Relaxed point defects in PbTiO3 (P4mm)

Each is one defect in a periodic cell, named by the atoms that it adds and removes. Nearby atoms may have rearranged, and its site needn't be the most stable one. Unless it was free, the lattice is the bulk crystal's, which may come from another functional.

O in place of one Ti atom (O37Pb12Ti11, charge -4), loosely relaxed in r2SCAN:
60
Lattice="7.6842 -3.8421 4.4854 3.8421 7.6842 -4.4854 -3.8421 7.6842 4.4854" pbc="T T T"
O 3.841 5.715 -2.915
Ti 5.806 5.741 -2.437
O 3.816 9.562 -1.88
O 1.983 1.948 -0.781
O 1.944 5.796 -0.759
O 5.786 5.84 -0.649
O 1.659 9.615 -0.612
Pb 4.072 7.768 -0.074
Pb 0.15 3.934 0.008
Pb 7.725 3.854 -0.003
Pb 0.078 7.715 -0.005
Pb 0.059 11.48 -0.042
Pb 3.717 3.73 0.174
O -0.085 1.91 1.16
O 1.886 -0.185 1.498
O 1.899 4.044 1.52
O 5.831 0.01 1.627
O 4.017 1.935 1.598
O 7.71 1.925 1.554
O 9.613 3.861 1.571
O 0.029 5.819 1.603
O 7.687 5.781 1.597
O 1.931 7.703 1.583
O 0 9.602 1.576
O 3.827 9.604 1.634
O 1.921 11.507 1.571
O 5.848 3.848 1.661
O 3.899 5.762 1.71
O 5.795 7.641 1.76
Ti 9.644 1.929 1.971
Ti 1.931 9.611 2.028
Ti 5.782 9.599 2
Ti 5.788 1.925 2.095
Ti 5.788 5.734 2.12
Ti 1.975 5.802 2.099
Ti 9.61 5.782 2.057
O 5.738 -1.893 3.813
O -1.82 5.705 3.821
O 1.973 9.614 3.786
O 5.708 9.636 3.842
O 5.738 1.907 3.883
O 1.935 5.7 3.879
O 5.843 5.728 3.89
Pb 0.169 3.774 4.439
Pb 3.767 0.092 4.473
O 2.03 1.879 4.453
Pb 3.725 3.672 4.459
Pb -3.72 7.572 4.451
Pb 3.847 7.73 4.489
Pb -0.127 7.822 4.65
O 5.738 7.682 6.03
O 5.829 -0.002 6.114
O 5.762 3.828 6.096
O 0.04 5.745 6.138
O 3.847 5.753 6.064
O 1.962 3.868 6.188
O 3.916 1.902 6.255
Ti 5.752 5.741 6.438
Ti 5.835 1.912 6.548
Ti 1.94 5.788 6.552

O in place of one Ti atom (O37Pb12Ti11, charge +3, atomic moments summing to 0.9 μB), loosely relaxed in r2SCAN:
60
Lattice="7.6842 -3.8421 4.4854 3.8421 7.6842 -4.4854 -3.8421 7.6842 4.4854" pbc="T T T"
Ti 5.554 5.623 -2.31
O 1.96 5.863 -0.854
O 2.382 2.202 -0.787
O 1.927 9.588 -0.79
O 5.123 5.298 -0.552
Pb 0.308 3.921 -0.192
Pb 7.634 3.841 0.003
Pb 3.75 7.638 0.021
Pb 0.112 15.3 0.062
Pb 3.955 3.547 0.29
Pb 3.874 11.763 0.327
O 2.162 4.159 1.228
O 0.056 9.706 1.393
O 1.967 11.511 1.378
O -0.021 13.274 1.395
O 9.767 3.872 1.504
O 0.084 5.693 1.451
O 7.656 2.005 1.563
O 0.155 2.05 1.573
O 7.638 5.752 1.574
O 5.773 7.719 1.57
O 3.824 9.689 1.594
O 4.029 1.89 1.691
O 5.686 3.875 1.723
O 1.858 7.72 1.668
O 1.829 -0.305 1.777
O 5.828 -0.053 1.804
Ti 9.613 1.928 1.884
Ti 9.508 5.772 1.948
O 3.809 5.968 1.969
Ti 1.877 9.609 1.992
Ti 1.899 5.802 2.125
Ti 5.674 5.79 2.149
Ti 5.761 9.572 2.136
Ti 5.826 1.863 2.229
O 1.286 2.171 2.352
O 1.035 2.283 3.658
O -1.51 5.452 3.717
O 1.662 9.904 3.746
O 1.571 5.428 3.873
O 5.785 5.792 3.911
O 5.708 9.596 3.886
O 5.924 -1.985 3.981
O 5.821 1.923 3.998
Pb 7.756 7.642 4.247
Pb 7.721 3.834 4.409
Pb 3.885 0.07 4.526
Pb 3.892 3.83 4.585
Pb 3.833 7.636 4.566
Pb -0.167 7.727 4.829
O 5.747 -0.029 5.981
O 5.646 7.676 6.004
O 1.898 3.806 6.084
O 3.856 1.925 6.154
O 5.875 3.834 6.163
O 3.874 5.677 6.158
Ti 5.914 1.859 6.429
O -0.007 5.647 6.385
Ti 5.902 5.796 6.435
Ti 2.011 5.749 6.721

O in place of one Ti atom (O37Pb12Ti11, charge +1, atomic moments summing to 0.9 μB), loosely relaxed in r2SCAN:
60
Lattice="7.6842 -3.8421 4.4854 3.8421 7.6842 -4.4854 -3.8421 7.6842 4.4854" pbc="T T T"
O 3.813 5.624 -3.038
Ti 5.635 5.592 -2.33
O 2.357 2.227 -0.773
O 1.972 5.815 -0.815
O 1.94 9.562 -0.752
O 5.196 5.296 -0.562
Pb 7.665 3.836 0.021
Pb 0.268 3.906 -0.044
Pb 3.75 7.594 0.016
Pb 3.932 3.585 0.33
O 2.154 4.154 1.335
O 0.021 9.665 1.4
O 1.902 11.492 1.418
O 9.724 3.862 1.534
O 0.156 2.006 1.627
O 7.662 1.998 1.576
O 0.051 5.694 1.598
O 7.653 5.723 1.594
O 1.838 7.742 1.618
O 5.822 7.716 1.558
O 1.857 -0.334 1.708
O 4.033 1.878 1.678
O 5.682 3.871 1.732
O 3.817 9.595 1.709
O 5.819 -0.046 1.783
O 3.843 5.99 1.845
Ti 9.62 1.926 1.919
Ti 9.527 5.758 1.988
Ti 1.892 9.662 2.001
Ti 5.698 5.814 2.124
Ti 1.917 5.885 2.149
Ti 5.724 9.609 2.122
Ti 5.836 1.853 2.223
O 1.418 1.987 2.301
O 1.338 1.94 3.601
O -1.908 5.716 3.707
O 1.642 9.913 3.763
O 5.861 -1.989 3.947
O 1.875 5.748 3.917
O 5.757 5.81 3.886
O 5.774 9.634 3.875
O 5.835 1.891 3.991
Pb 7.706 7.696 4.303
Pb 3.899 0.051 4.522
Pb 7.7 3.844 4.452
Pb -0.019 3.999 4.504
Pb -3.7 7.595 4.54
Pb 3.841 3.89 4.556
Pb 3.774 7.608 4.556
Pb -0.146 7.713 4.803
O 5.748 -0.04 6.041
O 3.831 1.918 6.029
O 5.677 7.689 5.979
O 1.946 3.8 6.105
O 5.827 3.868 6.097
O 3.87 5.717 6.138
Ti 5.8 1.922 6.431
O -0.012 5.623 6.365
Ti 5.873 5.831 6.445
Ti 1.931 5.709 6.68

O in place of one Ti atom (O37Pb12Ti11, charge -1, atomic moments summing to 0.9 μB), loosely relaxed in r2SCAN:
60
Lattice="7.6842 -3.8421 4.4854 3.8421 7.6842 -4.4854 -3.8421 7.6842 4.4854" pbc="T T T"
O 3.827 5.69 -2.988
Ti 5.72 5.777 -2.421
O 5.325 8.804 -1.063
O 1.951 1.933 -0.765
O 2.185 6.065 -0.736
O 2.12 9.402 -0.686
O 5.614 5.919 -0.64
Pb 0.137 0.116 -0.018
Pb 7.658 3.848 0.016
Pb 0.01 7.663 -0.012
Pb 0.164 3.729 0.135
Pb 3.744 3.718 0.211
Pb 3.745 7.584 0.223
O 1.891 -0.222 1.383
O -0.128 1.911 1.423
O 9.579 3.835 1.482
O 5.75 7.708 1.547
O 1.933 11.514 1.545
O 4.035 1.92 1.619
O 7.723 1.947 1.604
O 1.936 4.039 1.613
O 0.003 5.842 1.634
O 7.689 5.801 1.575
O 1.934 7.696 1.57
O 3.842 9.53 1.557
O 0.023 9.594 1.555
O 5.833 0.002 1.673
O 5.805 3.893 1.683
O 3.844 5.868 1.665
Ti 9.661 1.979 1.975
Ti 9.67 5.722 2.017
Ti 1.914 9.645 2.025
Ti 5.797 1.92 2.147
Ti 5.806 5.785 2.061
Ti 5.774 9.634 2.066
Ti 1.862 5.773 2.175
O -1.926 5.662 3.72
O 5.693 -1.885 3.789
O 5.79 5.797 3.829
O 1.989 9.646 3.771
O 5.746 9.555 3.828
O 5.78 1.943 3.927
O 1.898 5.746 3.949
O 1.801 2.153 4.098
Pb 3.934 -0.067 4.455
Pb 3.887 3.883 4.466
Pb -0.068 3.964 4.481
Pb 3.807 7.726 4.525
Pb 7.681 7.724 4.453
Pb -0.094 7.833 4.639
O 3.816 1.919 6.043
O 5.745 3.857 6.026
O 5.757 -0.007 6.089
O 1.901 3.829 6.126
O -0.013 5.72 6.138
O 3.847 5.736 6.061
O 5.753 7.704 6.075
Ti 5.774 5.785 6.448
Ti 5.755 1.905 6.453
Ti 1.907 5.77 6.516

O in place of one Ti atom (O37Pb12Ti11, charge -3, atomic moments summing to 0.9 μB), loosely relaxed in r2SCAN:
60
Lattice="7.6842 -3.8421 4.4854 3.8421 7.6842 -4.4854 -3.8421 7.6842 4.4854" pbc="T T T"
O 3.816 5.699 -2.873
Ti 5.762 5.728 -2.423
O 1.943 1.94 -0.754
O 1.91 5.816 -0.719
O 5.804 5.802 -0.64
O 1.948 9.593 -0.643
Pb 7.671 3.842 -0.006
Pb 0.014 7.648 0.012
Pb 3.81 7.611 -0.007
Pb 7.681 7.63 -0.042
Pb 0.102 0.107 0.102
Pb 0.125 3.723 0.156
Pb 3.722 3.717 0.184
O 1.917 -0.235 1.432
O -0.184 1.904 1.51
O 7.685 1.907 1.54
O 1.924 11.513 1.526
O 5.808 -0.007 1.646
O 4.033 1.921 1.567
O 9.541 3.822 1.597
O 1.923 4.027 1.582
O -0.005 5.823 1.636
O 7.669 5.788 1.553
O 1.914 7.703 1.561
O 5.793 7.71 1.56
O 0.004 9.622 1.553
O 3.846 9.592 1.568
O 5.816 3.875 1.665
O 3.861 5.828 1.653
Ti 9.599 1.924 2.009
Ti 5.77 5.79 2.042
Ti 1.941 9.618 1.992
Ti 5.775 9.634 2.031
Ti 5.794 1.923 2.117
Ti 1.907 5.79 2.115
Ti 9.589 5.762 2.058
O 1.843 1.266 3.376
O 1.989 9.629 3.743
O 5.692 -1.901 3.799
O -1.929 5.697 3.758
O 5.783 5.798 3.809
O 5.73 9.569 3.811
O 5.775 1.955 3.895
O 1.93 5.745 3.893
O 1.933 2.29 4.265
Pb -0.019 3.908 4.415
Pb 3.876 3.885 4.479
Pb 3.793 7.72 4.488
Pb 7.683 7.73 4.464
Pb -0.1 7.807 4.622
O 5.768 3.87 6.043
O 5.728 7.683 6.029
O 5.741 0.014 6.119
O 3.853 1.952 6.103
O 0.017 5.713 6.099
O 3.851 5.749 6.056
O 1.935 3.86 6.156
Ti 5.749 1.912 6.489
Ti 1.916 5.765 6.53
Ti 5.774 5.781 6.456

O in place of one Pb atom (O37Pb11Ti12, charge -2), loosely relaxed in r2SCAN:
60
Lattice="7.6842 -3.8421 4.4854 3.8421 7.6842 -4.4854 -3.8421 7.6842 4.4854" pbc="T T T"
O 2.899 7.255 -2.918
O 3.949 5.294 -2.606
Ti 5.749 5.751 -2.426
O 1.869 5.735 -0.673
O 1.954 1.974 -0.626
O 5.886 5.739 -0.649
O 1.921 9.702 -0.641
Pb 7.666 3.877 -0.085
Pb 0.021 3.822 0.01
Pb 3.834 3.829 -0.03
Pb -0.012 7.676 0.015
Pb 3.861 7.681 -0.006
Pb 0.011 11.541 0.053
O 1.952 3.856 1.534
O 3.861 5.772 1.542
O 1.919 7.671 1.544
O 5.745 -0.025 1.6
O 3.855 1.922 1.554
O 7.677 1.851 1.562
O 5.814 3.845 1.55
O -0.013 5.752 1.595
O 7.678 5.843 1.593
O 5.776 7.693 1.556
O 3.883 9.526 1.572
O 0.01 9.627 1.624
O 2.1 11.46 1.606
O 1.959 -0.03 1.712
O -0.022 2.083 1.729
O 9.233 4.001 1.755
Ti 1.879 1.866 1.996
Ti 5.777 1.92 2.003
Ti 9.63 1.869 2.034
Ti 1.932 5.742 2
Ti 5.792 5.766 2.009
Ti 1.949 9.595 2.033
Ti 9.634 5.921 2.079
Ti 5.778 9.591 2.105
O 1.965 1.947 3.76
O 5.781 1.965 3.762
O 1.957 5.731 3.758
O 5.77 5.746 3.77
O 5.701 9.488 3.845
O 1.969 9.586 3.796
O 5.685 -1.859 3.857
O -1.877 5.717 3.866
Pb 3.824 0.02 4.459
Pb 0.038 3.836 4.501
Pb 3.815 3.831 4.525
Pb -0.056 7.65 4.541
Pb 3.835 7.668 4.486
O 5.709 0.083 6.077
O 3.843 1.95 6.111
O 1.901 3.823 6.126
O 5.789 3.853 6.1
O 0.041 5.746 6.057
O 3.836 5.726 6.115
O 5.702 7.624 6.075
Ti 5.744 1.967 6.605
Ti 1.927 5.75 6.598
Ti 5.747 5.751 6.597

O in place of one Pb atom (O37Pb11Ti12, charge -4), loosely relaxed in r2SCAN:
60
Lattice="7.6842 -3.8421 4.4854 3.8421 7.6842 -4.4854 -3.8421 7.6842 4.4854" pbc="T T T"
O 3.866 5.655 -2.715
Ti 5.785 5.769 -2.428
O 5.832 5.781 -0.66
O 1.971 9.62 -0.67
O 1.944 5.788 -0.594
O 1.996 1.907 -0.531
Pb 7.695 7.698 0.031
Pb 3.902 3.844 0.053
Pb 7.776 3.84 0.142
Pb 0.052 7.746 0.052
Pb 3.998 7.796 0.065
O 1.973 7.747 1.538
O 0.003 1.987 1.642
O 3.885 1.953 1.56
O 1.971 3.862 1.558
O 0.003 5.816 1.575
O 3.883 5.799 1.558
O 5.779 7.707 1.622
O 1.974 11.51 1.617
O 2.072 -0.067 1.657
O 5.749 0.034 1.688
O 7.698 1.899 1.692
O 5.736 3.874 1.719
O 7.694 5.806 1.673
O 0.021 9.603 1.676
O 3.938 9.676 1.684
O 9.535 3.836 1.804
Ti 1.908 1.845 1.894
Ti 1.942 5.767 1.926
Ti 9.667 5.741 2.037
Ti 5.778 1.887 2.094
Ti 9.675 1.957 2.124
Ti 5.795 5.838 2.075
Ti 1.979 9.641 2.072
Ti 5.842 9.872 2.286
O 5.97 11.479 3.352
O 1.942 1.857 3.645
O 1.935 5.818 3.669
O 1.981 9.599 3.83
O 5.735 1.896 3.874
O -1.811 5.766 3.886
O 5.768 5.862 3.853
O 5.67 -1.586 4.039
O 5.697 9.181 3.996
Pb 0.021 3.844 4.394
Pb 3.905 3.839 4.417
Pb 7.58 -0.058 4.478
Pb 7.609 7.748 4.542
Pb 0.143 7.569 4.609
Pb 3.862 7.66 4.608
O 1.975 3.805 5.527
O 5.795 3.867 6.092
O 5.771 0.078 6.177
O 3.846 1.99 6.212
O 0.122 5.623 6.174
O 5.737 7.619 6.236
O 3.83 5.686 6.26
Ti 5.765 1.964 6.625
Ti 5.774 5.731 6.696
Ti 1.996 5.383 6.811

O in place of one Pb atom (O37Pb11Ti12, charge -1, atomic moments summing to 0.9 μB), loosely relaxed in r2SCAN:
60
Lattice="7.6842 -3.8421 4.4854 3.8421 7.6842 -4.4854 -3.8421 7.6842 4.4854" pbc="T T T"
O 3.854 5.537 -2.61
Ti 5.741 5.787 -2.433
O 2.044 7.756 -2.295
O 5.917 5.722 -0.657
O 1.926 1.963 -0.593
O 1.832 5.594 -0.574
O 1.846 9.766 -0.578
Pb 7.614 3.852 -0.134
Pb 0.012 3.787 0.03
Pb 3.812 3.812 0.008
Pb 3.882 7.661 0.025
Pb -0.012 11.591 0.05
O 10.037 3.438 0.976
O 5.789 3.836 1.515
O 5.855 7.641 1.471
O 1.905 7.673 1.542
O 3.861 9.519 1.52
O 5.836 0.01 1.582
O 3.867 1.908 1.587
O 7.758 1.989 1.569
O 1.969 3.83 1.611
O 7.78 5.658 1.559
O 3.875 5.78 1.559
O 2.038 11.512 1.635
O 1.958 -0.008 1.745
O -0.024 5.734 1.655
O -0.007 9.632 1.665
O -0.039 2.056 1.781
Ti 5.787 1.917 1.994
Ti 1.916 5.74 2.009
Ti 5.817 5.746 1.971
Ti 1.922 9.606 2.011
Ti 5.795 9.577 1.984
Ti 9.608 1.758 2.121
Ti 1.861 1.874 2.054
Ti 9.614 5.983 2.154
O 5.801 1.962 3.75
O 5.822 5.778 3.727
O 5.714 9.346 3.697
O 5.716 -1.826 3.812
O 1.971 1.934 3.825
O 1.976 5.759 3.769
O 2.021 9.597 3.782
O -1.922 5.751 3.906
Pb 3.873 0.009 4.386
Pb 3.84 7.659 4.429
Pb 3.825 3.836 4.486
Pb 7.647 3.813 4.525
Pb 0.024 3.879 4.519
Pb -0.057 7.672 4.548
O 5.673 0.097 6.129
O 3.864 1.982 6.061
O 1.879 3.836 6.106
O 5.815 3.852 6.105
O 3.858 5.704 6.09
O 0.035 5.8 6.061
O 5.683 7.617 6.118
Ti 5.738 1.982 6.641
Ti 5.743 5.718 6.631
Ti 1.953 5.757 6.562

O in place of one Pb atom (O37Pb11Ti12, charge -3, atomic moments summing to 0.9 μB), loosely relaxed in r2SCAN:
60
Lattice="7.6842 -3.8421 4.4854 3.8421 7.6842 -4.4854 -3.8421 7.6842 4.4854" pbc="T T T"
O 3.87 5.65 -2.711
Ti 5.769 5.784 -2.415
O 1.983 9.59 -0.675
O 1.931 5.808 -0.618
O 5.833 5.776 -0.646
O 1.997 1.927 -0.537
Pb 3.882 3.844 0.052
Pb 7.721 3.847 0.128
Pb 0.054 7.723 0.059
Pb 3.957 7.77 0.052
Pb -0.033 11.561 0.09
O 3.889 1.944 1.575
O 1.972 3.867 1.572
O 0.012 5.808 1.602
O 3.888 5.793 1.578
O 1.97 7.731 1.569
O 5.781 7.713 1.637
O 1.989 11.502 1.631
O 2.056 -0.049 1.684
O 5.75 -0.015 1.686
O 7.692 1.883 1.665
O 0.01 1.994 1.655
O 9.548 3.835 1.724
O 5.766 3.861 1.683
O 7.697 5.804 1.651
O 0.029 9.596 1.686
O 3.928 9.64 1.69
Ti 1.906 1.857 1.94
Ti 9.674 5.733 2.032
Ti 1.956 5.764 1.981
Ti 5.779 1.888 2.082
Ti 9.67 1.96 2.098
Ti 5.801 5.816 2.071
Ti 1.974 9.625 2.102
Ti 5.826 9.718 2.263
O 5.943 11.514 3.093
O 1.936 1.873 3.694
O 1.945 5.807 3.722
O 5.777 5.833 3.843
O 5.749 1.901 3.852
O -1.812 5.748 3.904
O 1.976 9.596 3.859
O 5.693 -1.586 4.01
O 5.733 9.229 3.994
Pb -0.025 3.83 4.431
Pb 3.852 0.038 4.529
Pb 7.645 -0.022 4.519
Pb 3.945 3.848 4.468
Pb 0.073 7.595 4.584
Pb 3.869 7.645 4.596
O 1.969 3.816 5.598
O 5.792 3.857 6.117
O 5.776 0.066 6.177
O 3.852 1.962 6.201
O 0.097 5.663 6.159
O 3.84 5.721 6.221
O 5.754 7.627 6.218
Ti 5.773 1.945 6.641
Ti 5.773 5.739 6.69
Ti 1.962 5.62 6.761

Ti in place of one O atom (O35Pb12Ti13, charge +2), loosely relaxed in r2SCAN:
60
Lattice="7.6842 -3.8421 4.4854 3.8421 7.6842 -4.4854 -3.8421 7.6842 4.4854" pbc="T T T"
O 4.024 6.116 -2.786
Ti 5.833 5.583 -2.2
O 1.846 1.545 -0.621
O 1.997 5.797 -0.635
O 1.954 9.5 -0.634
O 5.746 5.688 -0.387
Pb 3.825 7.605 -0.058
Pb 0.037 7.669 0.041
Pb 3.788 11.545 0.027
Pb 7.529 3.79 0.103
Pb 0.011 3.857 0.113
Pb 3.82 3.891 0.153
Ti 1.19 -0.036 0.836
O 9.559 3.835 1.516
O 1.862 11.496 1.549
O 5.8 0.08 1.583
O 5.729 7.623 1.604
O -0.001 9.546 1.637
O 3.809 9.647 1.554
O 0.24 1.5 1.72
O 7.749 1.893 1.682
O 5.821 3.813 1.712
O 1.844 3.872 1.733
O 3.829 5.68 1.738
O 0.01 5.827 1.714
O 7.741 5.79 1.68
O 1.954 7.67 1.688
O 3.913 1.949 1.802
Ti 5.705 9.47 1.801
Ti 1.919 9.585 2.034
Ti 9.657 1.953 2.09
Ti 9.639 5.699 2.095
Ti 5.788 5.752 2.07
Ti 5.831 1.92 2.199
Ti 1.918 5.803 2.188
Ti 2.055 2.046 2.324
O 5.709 9.513 3.649
O 5.75 -1.777 3.724
Pb 6.847 11.501 3.689
O 5.836 5.848 3.842
O 1.931 9.633 3.815
O -1.997 6.196 3.876
O 5.865 1.811 3.958
O 1.9 5.837 3.974
O 1.953 1.894 4.135
Pb 0.247 7.867 4.421
Pb 3.926 -0.062 4.509
Pb 3.883 3.898 4.509
Pb 7.644 7.624 4.464
Pb 3.981 7.73 4.495
O 5.749 3.853 6.014
O 3.887 1.888 6.136
O 1.955 3.889 6.106
O -0.022 5.824 6.146
O 3.889 5.811 6.102
O 5.931 7.736 6.16
O 5.959 -0.06 6.255
Ti 1.865 5.905 6.401
Ti 5.764 1.988 6.601
Ti 5.763 5.713 6.595

Ti in place of one O atom (O35Pb12Ti13, charge +4), loosely relaxed in r2SCAN:
60
Lattice="7.6842 -3.8421 4.4854 3.8421 7.6842 -4.4854 -3.8421 7.6842 4.4854" pbc="T T T"
O 3.852 6.016 -2.987
Ti 4.138 7.71 -2.079
O 5.549 6.356 -1.167
O 1.952 5.701 -0.674
O 1.915 9.716 -0.666
O 1.973 1.947 -0.529
Pb 7.489 7.695 -0.105
Pb 7.71 3.826 0
Pb 3.868 4.049 -0.045
Pb 3.923 11.331 -0.038
Pb 0.028 7.636 0.087
Pb 3.728 7.668 0.538
O 0 1.689 1.445
O 5.823 0.009 1.612
O 3.873 1.876 1.583
Ti 2.023 2.046 1.646
O 7.715 1.979 1.591
O 1.877 3.888 1.641
O 5.752 3.894 1.601
O 7.663 5.772 1.61
O 0 5.775 1.712
O 5.742 7.669 1.731
O 0.015 9.571 1.713
O 1.862 11.489 1.676
Ti 2.02 13.346 1.667
O 3.838 5.74 1.773
O 3.838 9.621 1.757
O 9.732 3.869 1.869
O 1.896 7.677 1.879
Ti 9.575 1.912 2.044
Ti 5.783 1.96 2.013
Ti 9.527 5.822 2.056
Ti 1.877 5.724 2.234
Ti 5.797 5.717 2.206
Ti 1.898 9.629 2.226
Ti 5.801 9.605 2.211
O 1.663 1.356 3.299
O 5.762 -1.989 3.762
O 5.841 1.964 3.783
O -1.878 5.686 3.98
O 1.913 5.699 3.989
O 5.851 5.666 3.963
O 1.924 9.668 3.977
O 5.76 9.715 3.962
Pb 7.547 0.137 4.409
Pb 0.14 7.692 4.407
Pb 7.68 7.558 4.474
Pb 3.961 3.815 4.577
Pb 3.887 7.653 4.572
O 0.03 5.79 6.047
O 5.861 0.004 6.12
O 1.951 3.777 6.113
O 5.833 7.679 6.14
O 3.855 1.869 6.212
O 5.749 3.814 6.236
O 3.901 5.726 6.163
Ti 1.931 5.771 6.479
Ti 5.829 5.778 6.634
Ti 5.785 1.865 6.671
Pb 3.808 3.954 8.403

Ti in place of one O atom (O35Pb12Ti13, charge +6), loosely relaxed in r2SCAN:
60
Lattice="7.6842 -3.8421 4.4854 3.8421 7.6842 -4.4854 -3.8421 7.6842 4.4854" pbc="T T T"
O 4.252 6.419 -2.987
Ti 5.825 5.587 -2.384
Ti 3.586 7.909 -1.914
O 5.38 8.536 -1.554
O 2.417 6.327 -1.124
O 2.312 9.29 -1.137
O 5.699 5.652 -0.606
O 2.025 1.883 -0.508
Pb 7.542 3.887 -0.048
Pb 3.885 4.075 -0.014
Pb 0.09 7.672 0.038
Pb 3.81 11.453 0.033
Pb 3.848 7.659 0.712
O -0.007 1.712 1.221
O 9.714 3.895 1.239
Ti 1.921 2.056 1.542
O 5.799 0.014 1.591
O 0.062 5.784 1.594
O 7.637 5.759 1.619
Ti 9.497 5.881 1.636
O 3.782 1.817 1.672
O 7.709 1.93 1.694
Ti 9.534 1.952 1.721
O 5.716 3.854 1.653
O 0.063 9.544 1.67
O 1.874 11.476 1.671
O 1.824 3.816 1.883
O 3.795 5.713 1.891
O 5.782 7.682 1.88
Ti 5.674 1.943 2.027
O 1.927 7.664 1.989
O 3.849 9.621 1.953
Ti -1.825 9.623 2.142
Ti 5.79 5.692 2.227
Ti 1.853 5.701 2.328
Ti 1.89 9.59 2.32
Ti 5.805 9.615 2.331
O 5.755 1.911 3.808
O -1.76 5.609 3.815
O 5.676 -1.719 3.857
O 5.871 5.68 3.985
O 1.786 5.681 4.092
O 5.963 9.515 4.101
O 1.797 9.714 4.063
Pb 7.513 0.205 4.274
Pb 3.659 0.117 4.397
Pb 7.702 7.537 4.417
Pb 0.117 7.636 4.403
Pb 3.924 3.859 4.626
Pb 3.844 7.581 4.603
O 5.823 0.052 5.97
O 3.805 1.924 6.184
O 5.784 3.858 6.19
O 3.906 5.799 6.232
O -0.072 5.902 6.178
O 5.972 7.715 6.173
O 1.896 3.847 6.341
Ti 5.818 1.914 6.561
Ti 1.868 5.816 6.569
Pb 3.81 3.901 8.39

Ti in place of one O atom (O35Pb12Ti13, charge +3, atomic moments summing to 0.9 μB), loosely relaxed in r2SCAN:
60
Lattice="7.6842 -3.8421 4.4854 3.8421 7.6842 -4.4854 -3.8421 7.6842 4.4854" pbc="T T T"
O 4.076 6.172 -2.802
Ti 5.845 5.591 -2.217
O 1.858 1.527 -0.605
O 2 5.792 -0.631
O 1.946 9.507 -0.627
O 5.75 5.639 -0.427
Pb 3.803 7.601 -0.06
Pb 0.032 7.666 0.043
Pb 3.805 11.541 0.028
Pb 7.523 3.786 0.112
Pb -0.001 3.864 0.12
Pb 3.826 3.877 0.146
Ti 1.179 0.007 0.758
O 9.563 3.832 1.536
O 3.81 9.634 1.543
O 5.803 0.08 1.58
O 5.74 7.62 1.575
O 1.871 11.515 1.591
O 0.264 1.505 1.696
O 7.742 1.899 1.707
O 5.801 3.806 1.719
O 3.831 5.689 1.724
O 0.013 5.816 1.72
O 7.731 5.773 1.686
O 1.949 7.671 1.694
O 0 9.552 1.651
O 3.884 1.912 1.8
O 1.849 3.863 1.774
Ti 5.7 9.459 1.807
Ti 1.923 9.586 2.041
Ti 9.647 1.957 2.099
Ti 9.618 5.695 2.103
Ti 5.78 5.752 2.081
Ti 5.82 1.915 2.202
Ti 1.925 5.802 2.194
Ti 2.049 2.06 2.336
O 5.71 9.484 3.645
O 5.752 -1.768 3.719
Pb 6.793 11.487 3.674
O 5.838 5.865 3.848
O 1.943 9.629 3.819
O -1.999 6.221 3.878
O 5.866 1.802 3.959
O 1.908 5.845 3.978
O 1.946 1.919 4.12
Pb 0.282 7.838 4.374
Pb 3.949 -0.064 4.517
Pb 3.878 3.902 4.514
Pb 7.644 7.612 4.465
Pb 3.99 7.732 4.498
O 5.754 3.857 6.014
O 3.887 1.896 6.138
O 1.942 3.892 6.094
O 3.897 5.807 6.117
O 5.937 -0.063 6.249
O -0.024 5.838 6.151
O 5.939 7.745 6.168
Ti 1.87 5.914 6.404
Ti 5.762 1.995 6.6
Ti 5.766 5.713 6.6

Ti in place of one O atom (O35Pb12Ti13, charge +5, atomic moments summing to 0.8 μB), loosely relaxed in r2SCAN:
60
Lattice="7.6842 -3.8421 4.4854 3.8421 7.6842 -4.4854 -3.8421 7.6842 4.4854" pbc="T T T"
O 3.877 6.054 -3.04
Ti 4.108 7.711 -2.066
O 5.543 6.379 -1.223
O 1.975 5.688 -0.674
O 1.922 9.743 -0.665
O 1.983 1.899 -0.496
Pb 3.886 4.061 -0.065
Pb 7.487 7.698 -0.122
Pb 3.953 11.308 -0.064
Pb 7.689 3.825 -0.004
Pb 0.026 7.632 0.084
Pb 3.731 7.658 0.548
O 0.018 1.67 1.405
O 5.832 0.013 1.607
O 3.859 1.855 1.577
O 7.723 1.989 1.614
Ti 2.014 2.098 1.618
O 5.745 3.891 1.597
O 7.667 5.769 1.621
Ti 2.008 13.285 1.634
O 1.894 3.89 1.683
O 0.01 5.773 1.727
O 5.738 7.664 1.724
O 0.023 9.567 1.725
O 3.834 9.619 1.745
O 1.868 11.488 1.732
O 3.839 5.74 1.773
O 9.762 3.874 1.925
O 1.904 7.674 1.897
Ti 9.574 1.904 2.046
Ti 5.772 1.962 2.012
Ti 9.524 5.836 2.057
Ti 1.881 5.736 2.247
Ti 5.8 5.711 2.208
Ti -1.855 9.607 2.174
Ti 1.903 9.611 2.232
Ti 5.794 9.595 2.211
O 1.657 1.348 3.256
O 5.731 -1.979 3.752
O 5.83 1.959 3.783
O -1.87 5.719 4.01
O 1.921 5.715 4.004
O 5.86 5.667 3.967
O 1.935 9.646 3.984
O 5.742 9.712 3.964
Pb 7.512 0.158 4.389
Pb 0.212 7.698 4.359
Pb 7.653 7.529 4.455
Pb 3.966 3.812 4.584
Pb 3.909 7.646 4.586
O 0.012 5.816 6.03
O 5.866 0.017 6.129
O 1.944 3.777 6.124
O 3.855 1.873 6.236
O 5.76 3.812 6.243
O 3.903 5.719 6.19
O 5.847 7.669 6.161
Ti 1.908 5.783 6.463
Ti 5.783 1.877 6.694
Pb 3.703 3.969 8.347
